Relaxed surfaces of P2O3 (P21)

Miller indices refer to the conventional cell with roughly a = 4.9 Å, b = 7.1 Å, c = 22.1 Å, beta = 90.3°. A slab's termination, or an adsorbate's site, needn't be the most stable one. Unless it was free, the lattice is the bulk crystal's, which may come from another functional.

A (001) slab (30 O and 20 P atoms), relaxed in r2SCAN+rVV10 with the first 38 atoms held:
50
Lattice="4.916 0 0 0 7.1142 0 0 0 33.7194" pbc="T T F"
O 1.194 1.562 11.229
O 3.65 1.577 11.188
O 2.374 5.957 11.317
P 4.865 1.51 12.195
O 2.407 3.493 12.174
P 2.389 5.052 12.442
O 4.851 7.085 12.542
O 4.851 2.475 13.271
O 1.147 5.124 13.422
O 3.629 5.139 13.421
P 4.851 6.074 13.744
O 2.393 0.694 14.088
O 4.853 6.587 15.106
P 2.394 1.212 15.448
O 1.174 2.154 15.765
O 3.614 2.154 15.764
O 2.394 4.816 15.886
O 2.394 0.197 16.651
P 4.851 2.206 16.745
P 2.394 5.763 16.975
O 4.851 3.754 17.069
O 4.851 1.259 17.833
O 1.155 5.711 17.955
O 3.631 5.711 17.956
P 4.852 4.769 18.271
O 2.392 3.03 18.613
O 4.852 4.251 19.632
P 2.395 2.516 19.975
O 1.182 1.566 20.298
O 3.616 1.582 20.298
O 2.394 6.033 20.448
O 2.394 3.528 21.178
P 4.856 1.495 21.278
P 2.38 5.067 21.524
O 4.838 7.05 21.546
O 4.872 2.4 22.402
O 1.136 5.119 22.49
O 3.595 5.134 22.532
P 4.515 6.562 6.919
P 1.169 5.072 7.285
P 1.294 7.038 8.217
P 4.688 5.607 8.877
O 2.394 3.137 9.606
P 2.409 2.526 10.908
P 4.836 6.083 22.812
O 4.852 6.694 24.114
P 2.557 2.05 24.843
P 1.035 3.481 25.502
P 1.16 1.515 26.434
P 2.73 3.005 26.8
